Relaxed structures from a DFT study of cyclo[CCCH2CH2CHCHCHCH2] adsorbed on Rh(211)

They can include metastable forms and reference structures, such as a clean host or a free molecule. Learned potentials proposed many of the starting structures, and made any amorphous part.

A slab (C8H9Rh72), relaxed in rev-vdW-DF2 with the first 36 atoms held:
89
Lattice="10.4379 0 0 -2.0876 10.227 0 0 0 25" pbc="T T F"
Rh 9.394 0.852 6
Rh 7.307 2.557 6
Rh 5.219 4.261 6
Rh 3.131 5.966 6
Rh 1.044 7.67 6
Rh -1.044 9.375 6
Rh 3.479 0 6.778
Rh 1.392 1.704 6.778
Rh -0.696 3.409 6.778
Rh 7.654 5.114 6.778
Rh 5.567 6.818 6.778
Rh 3.479 8.523 6.778
Rh 5.915 0.852 7.556
Rh 3.827 2.557 7.556
Rh 1.74 4.261 7.556
Rh -0.348 5.966 7.556
Rh 8.002 7.67 7.556
Rh 5.915 9.375 7.556
Rh 0 0 8.334
Rh 8.35 1.704 8.334
Rh 6.263 3.409 8.334
Rh 4.175 5.114 8.334
Rh 2.088 6.818 8.334
Rh 0 8.523 8.334
Rh 2.436 0.852 9.112
Rh 0.348 2.557 9.112
Rh 8.698 4.261 9.112
Rh 6.611 5.966 9.112
Rh 4.523 7.67 9.112
Rh 2.436 9.375 9.112
Rh 6.959 0 9.89
Rh 4.871 1.704 9.89
Rh 2.783 3.409 9.89
Rh 0.696 5.114 9.89
Rh -1.392 6.818 9.89
Rh 6.959 8.523 9.89
Rh 3.119 5.955 10.646
Rh 1.043 7.667 10.644
Rh -1.05 9.356 10.647
Rh 9.389 0.834 10.651
Rh 7.295 2.543 10.66
Rh 5.205 4.249 10.653
Rh 1.38 1.684 11.394
Rh 9.718 3.385 11.397
Rh 7.635 5.083 11.404
Rh 5.549 6.799 11.398
Rh 3.462 8.505 11.4
Rh 1.377 10.204 11.399
Rh 5.907 0.852 12.2
Rh 3.856 2.548 12.196
Rh 1.745 4.261 12.172
Rh -0.362 5.948 12.186
Rh 8 7.671 12.175
Rh 5.909 9.402 12.197
Rh 4.18 5.126 13.021
Rh 2.082 6.805 13.029
Rh -0.001 8.511 13.037
Rh -2.071 10.224 13.02
Rh 8.363 1.669 13.102
Rh 6.245 3.405 13.136
Rh 2.422 0.834 13.694
Rh 0.39 2.549 13.69
Rh 6.591 6.003 13.701
Rh 4.512 7.657 13.7
Rh 2.405 9.328 13.692
Rh 8.697 4.278 13.845
Rh 2.747 3.387 14.404
Rh 0.686 5.085 14.42
Rh 9.016 6.807 14.422
Rh 6.938 8.489 14.413
Rh 4.783 1.659 14.495
Rh 4.796 10.132 14.491
C 8.259 2.496 14.947
C 7.133 3.327 14.967
H 9.881 1.416 15.829
H 5.768 4.56 16.099
C 8.995 1.985 16.16
C 6.32 3.613 16.205
C 5.304 2.489 16.401
C 6.896 0.406 16.534
C 5.606 1.095 16.521
H 9.376 2.85 16.732
H 4.765 0.477 16.86
H 4.378 2.809 16.894
H 4.691 9.618 16.946
C 8.14 1.084 17.097
H 6.985 3.715 17.087
H 8.803 0.297 17.487
H 7.827 1.684 17.971

A slab (C8H9Rh72), relaxed in rev-vdW-DF2 with the first 36 atoms held:
89
Lattice="10.4379 0 0 -2.0876 10.227 0 0 0 25" pbc="T T F"
Rh 9.394 0.852 6
Rh 7.307 2.557 6
Rh 5.219 4.261 6
Rh 3.131 5.966 6
Rh 1.044 7.67 6
Rh -1.044 9.375 6
Rh 3.479 0 6.778
Rh 1.392 1.704 6.778
Rh -0.696 3.409 6.778
Rh 7.654 5.114 6.778
Rh 5.567 6.818 6.778
Rh 3.479 8.523 6.778
Rh 5.915 0.852 7.556
Rh 3.827 2.557 7.556
Rh 1.74 4.261 7.556
Rh -0.348 5.966 7.556
Rh 8.002 7.67 7.556
Rh 5.915 9.375 7.556
Rh 0 0 8.334
Rh 8.35 1.704 8.334
Rh 6.263 3.409 8.334
Rh 4.175 5.114 8.334
Rh 2.088 6.818 8.334
Rh 0 8.523 8.334
Rh 2.436 0.852 9.112
Rh 0.348 2.557 9.112
Rh 8.698 4.261 9.112
Rh 6.611 5.966 9.112
Rh 4.523 7.67 9.112
Rh 2.436 9.375 9.112
Rh 6.959 0 9.89
Rh 4.871 1.704 9.89
Rh 2.783 3.409 9.89
Rh 0.696 5.114 9.89
Rh -1.392 6.818 9.89
Rh 6.959 8.523 9.89
Rh 9.388 0.847 10.647
Rh 3.126 5.961 10.648
Rh 7.293 2.546 10.652
Rh 5.214 4.246 10.661
Rh 1.033 7.66 10.655
Rh -1.057 9.368 10.65
Rh 1.36 1.694 11.428
Rh 9.713 3.378 11.442
Rh 7.642 5.057 11.445
Rh 5.552 6.795 11.395
Rh 3.461 8.51 11.393
Rh 1.364 10.213 11.403
Rh 5.903 0.856 12.158
Rh 3.826 2.557 12.176
Rh 1.733 4.253 12.164
Rh -0.344 5.963 12.174
Rh 8.008 7.667 12.167
Rh 5.912 9.37 12.164
Rh 4.167 5.101 13.027
Rh 2.087 6.818 13.029
Rh -0.005 8.529 13.027
Rh 8.329 10.224 13.013
Rh 8.348 1.715 13.076
Rh 6.274 3.426 13.201
Rh 2.397 0.838 13.705
Rh 6.564 6.007 13.689
Rh 4.493 7.64 13.695
Rh 2.398 9.351 13.705
Rh 0.327 2.523 13.846
Rh 8.706 4.358 13.837
Rh 4.837 1.641 14.415
Rh 2.774 3.355 14.409
Rh 0.772 5.107 14.423
Rh 9.02 6.891 14.42
Rh 6.907 8.494 14.406
Rh 4.812 10.164 14.387
C 7.705 1.725 15.021
C 6.561 2.592 15.111
C -0.478 2.552 15.864
C -0.696 3.988 15.918
H 9.196 0.576 16.047
C 8.543 4.799 15.951
C 8.791 1.603 16.075
H 6.573 5.474 16.194
H 8.844 5.853 16.214
H 0.228 4.554 16.263
H 0.424 2.238 16.411
C 6.328 3.346 16.398
H 5.269 3.643 16.478
C 7.17 4.623 16.582
H 8.367 1.752 17.09
H 6.523 2.647 17.231
H 7.275 4.814 17.668

A slab (C8H9Rh72), relaxed in rev-vdW-DF2 with the first 36 atoms held:
89
Lattice="10.4379 0 0 -2.0876 10.227 0 0 0 25" pbc="T T F"
Rh 9.394 0.852 6
Rh 7.307 2.557 6
Rh 5.219 4.261 6
Rh 3.131 5.966 6
Rh 1.044 7.67 6
Rh -1.044 9.375 6
Rh 3.479 0 6.778
Rh 1.392 1.704 6.778
Rh -0.696 3.409 6.778
Rh 7.654 5.114 6.778
Rh 5.567 6.818 6.778
Rh 3.479 8.523 6.778
Rh 5.915 0.852 7.556
Rh 3.827 2.557 7.556
Rh 1.74 4.261 7.556
Rh -0.348 5.966 7.556
Rh 8.002 7.67 7.556
Rh 5.915 9.375 7.556
Rh 0 0 8.334
Rh 8.35 1.704 8.334
Rh 6.263 3.409 8.334
Rh 4.175 5.114 8.334
Rh 2.088 6.818 8.334
Rh 0 8.523 8.334
Rh 2.436 0.852 9.112
Rh 0.348 2.557 9.112
Rh 8.698 4.261 9.112
Rh 6.611 5.966 9.112
Rh 4.523 7.67 9.112
Rh 2.436 9.375 9.112
Rh 6.959 0 9.89
Rh 4.871 1.704 9.89
Rh 2.783 3.409 9.89
Rh 0.696 5.114 9.89
Rh -1.392 6.818 9.89
Rh 6.959 8.523 9.89
Rh 7.29 2.547 10.647
Rh 5.216 4.26 10.645
Rh 3.124 5.951 10.646
Rh 9.377 0.844 10.651
Rh 1.034 7.654 10.653
Rh -1.055 9.361 10.66
Rh 1.373 1.676 11.397
Rh 9.724 3.393 11.394
Rh 7.635 5.094 11.399
Rh 5.553 6.798 11.4
Rh 3.464 8.501 11.398
Rh 1.366 10.202 11.404
Rh 5.916 0.85 12.175
Rh 3.812 2.539 12.186
Rh 1.738 4.266 12.173
Rh -0.362 5.992 12.196
Rh 8.004 7.663 12.201
Rh 5.942 9.375 12.197
Rh 8.344 1.72 13.02
Rh 6.252 3.406 13.038
Rh 4.163 5.105 13.029
Rh 2.099 6.825 13.021
Rh 10.401 0.005 13.102
Rh 0 8.504 13.135
Rh 0.332 2.596 13.69
Rh 8.683 4.245 13.694
Rh 6.571 5.926 13.693
Rh 4.513 7.656 13.701
Rh 2.476 9.363 13.701
Rh 2.452 0.854 13.845
Rh 4.867 1.673 14.422
Rh 2.757 3.394 14.42
Rh 0.682 5.073 14.404
Rh 4.842 10.2 14.413
Rh 9.019 6.723 14.495
Rh 6.881 8.43 14.491
C 0.795 0.069 14.947
C -0.254 9.358 14.966
H 9.849 1.441 15.83
H 1.228 8.269 16.099
C 0.147 0.686 16.16
C 0.189 8.62 16.206
C -0.707 7.398 16.403
C 8.304 7.414 16.523
C 7.371 8.541 16.533
H 0.919 1.233 16.731
H 7.866 6.468 16.863
H -0.208 6.554 16.895
H 6.4 8.224 16.945
H 0.156 9.293 17.087
C 7.786 9.896 17.097
H 8.97 0.159 17.487
H 8.436 9.708 17.971

A slab (C8H9Rh72), relaxed in rev-vdW-DF2 with the first 36 atoms held:
89
Lattice="10.4379 0 0 -2.0876 10.227 0 0 0 25" pbc="T T F"
Rh 9.394 0.852 6
Rh 7.307 2.557 6
Rh 5.219 4.261 6
Rh 3.131 5.966 6
Rh 1.044 7.67 6
Rh -1.044 9.375 6
Rh 3.479 0 6.778
Rh 1.392 1.704 6.778
Rh -0.696 3.409 6.778
Rh 7.654 5.114 6.778
Rh 5.567 6.818 6.778
Rh 3.479 8.523 6.778
Rh 5.915 0.852 7.556
Rh 3.827 2.557 7.556
Rh 1.74 4.261 7.556
Rh -0.348 5.966 7.556
Rh 8.002 7.67 7.556
Rh 5.915 9.375 7.556
Rh 0 0 8.334
Rh 8.35 1.704 8.334
Rh 6.263 3.409 8.334
Rh 4.175 5.114 8.334
Rh 2.088 6.818 8.334
Rh 0 8.523 8.334
Rh 2.436 0.852 9.112
Rh 0.348 2.557 9.112
Rh 8.698 4.261 9.112
Rh 6.611 5.966 9.112
Rh 4.523 7.67 9.112
Rh 2.436 9.375 9.112
Rh 6.959 0 9.89
Rh 4.871 1.704 9.89
Rh 2.783 3.409 9.89
Rh 0.696 5.114 9.89
Rh -1.392 6.818 9.89
Rh 6.959 8.523 9.89
Rh 9.393 0.849 10.644
Rh 7.301 2.538 10.647
Rh -1.056 9.364 10.646
Rh 5.214 4.243 10.651
Rh 3.12 5.952 10.66
Rh 1.03 7.658 10.653
Rh 1.374 1.687 11.4
Rh 9.727 3.386 11.399
Rh 7.642 5.093 11.394
Rh 5.543 6.795 11.396
Rh 3.46 8.492 11.404
Rh 1.374 10.208 11.398
Rh 5.912 0.853 12.175
Rh 3.822 2.584 12.197
Rh 1.732 4.261 12.2
Rh -0.318 5.957 12.197
Rh 8.008 7.669 12.173
Rh 5.901 9.357 12.186
Rh 8.35 1.693 13.037
Rh 6.279 3.405 13.02
Rh 0.005 8.535 13.022
Rh 8.345 10.214 13.029
Rh 4.188 5.078 13.102
Rh 2.07 6.814 13.136
Rh 2.424 0.839 13.7
Rh 0.317 2.51 13.692
Rh 8.685 4.243 13.694
Rh 6.652 5.958 13.69
Rh 2.416 9.412 13.701
Rh 4.522 7.687 13.845
Rh 4.851 1.67 14.413
Rh 9.009 6.796 14.405
Rh 6.949 8.494 14.42
Rh 4.841 10.216 14.422
Rh 2.71 3.314 14.491
Rh 0.609 5.068 14.495
C 4.086 5.906 14.947
C 2.959 6.736 14.966
H 5.713 4.835 15.83
H 1.594 7.967 16.102
C 4.822 5.398 16.16
C 2.147 7.021 16.206
C 1.132 5.896 16.401
C 2.726 3.813 16.533
C 1.436 4.502 16.521
H 5.197 6.265 16.733
H 2.61 2.798 16.946
H 0.597 3.883 16.86
H 0.206 6.214 16.896
C 3.972 4.489 17.094
H 2.813 7.122 17.088
H 4.638 3.7 17.476
H 3.662 5.082 17.974

A slab (C8H9Rh72), relaxed in rev-vdW-DF2 with the first 36 atoms held:
89
Lattice="10.4379 0 0 -2.0876 10.227 0 0 0 25" pbc="T T F"
Rh 9.394 0.852 6
Rh 7.307 2.557 6
Rh 5.219 4.261 6
Rh 3.131 5.966 6
Rh 1.044 7.67 6
Rh -1.044 9.375 6
Rh 3.479 0 6.778
Rh 1.392 1.704 6.778
Rh -0.696 3.409 6.778
Rh 7.654 5.114 6.778
Rh 5.567 6.818 6.778
Rh 3.479 8.523 6.778
Rh 5.915 0.852 7.556
Rh 3.827 2.557 7.556
Rh 1.74 4.261 7.556
Rh -0.348 5.966 7.556
Rh 8.002 7.67 7.556
Rh 5.915 9.375 7.556
Rh 0 0 8.334
Rh 8.35 1.704 8.334
Rh 6.263 3.409 8.334
Rh 4.175 5.114 8.334
Rh 2.088 6.818 8.334
Rh 0 8.523 8.334
Rh 2.436 0.852 9.112
Rh 0.348 2.557 9.112
Rh 8.698 4.261 9.112
Rh 6.611 5.966 9.112
Rh 4.523 7.67 9.112
Rh 2.436 9.375 9.112
Rh 6.959 0 9.89
Rh 4.871 1.704 9.89
Rh 2.783 3.409 9.89
Rh 0.696 5.114 9.89
Rh -1.392 6.818 9.89
Rh 6.959 8.523 9.89
Rh 7.304 2.55 10.646
Rh 3.123 5.953 10.648
Rh 1.04 7.662 10.649
Rh 9.386 0.839 10.657
Rh 5.208 4.253 10.657
Rh -1.049 9.36 10.653
Rh 1.381 1.675 11.404
Rh 9.734 3.391 11.392
Rh 7.636 5.094 11.396
Rh 5.518 6.795 11.442
Rh 3.458 8.486 11.448
Rh 1.386 10.193 11.428
Rh 5.908 0.845 12.161
Rh 3.827 2.554 12.172
Rh 1.742 4.254 12.158
Rh -0.35 5.963 12.169
Rh 7.999 7.675 12.171
Rh 5.91 9.377 12.179
Rh 8.353 1.706 13.027
Rh 6.255 3.399 13.022
Rh -0.001 8.503 13.016
Rh -2.085 10.223 13.033
Rh 2.098 6.817 13.085
Rh 4.186 5.129 13.154
Rh 2.425 0.818 13.705
Rh 0.332 2.523 13.707
Rh 8.678 4.227 13.695
Rh 6.658 5.929 13.692
Rh 4.613 7.68 13.846
Rh 2.397 9.351 13.835
Rh 6.922 0.066 14.42
Rh 4.817 1.688 14.404
Rh 2.738 3.374 14.408
Rh 0.659 5.056 14.398
Rh 9.027 6.759 14.41
Rh 7.026 8.495 14.427
C 2.28 6.179 15.035
C 3.377 5.252 15.082
H 5.176 4.506 15.947
C 2.574 8.597 15.859
C 4.022 8.737 15.884
C 5.022 7.692 15.989
C 1.935 7.227 16.084
H 0.841 7.384 16.064
H 6.015 8.154 16.233
C 4.322 5.13 16.257
H 4.37 9.764 16.25
H 2.046 9.399 16.396
C 4.853 6.451 16.863
H 3.809 4.568 17.062
H 2.176 6.849 17.098
H 5.84 6.224 17.293
H 4.214 6.747 17.712
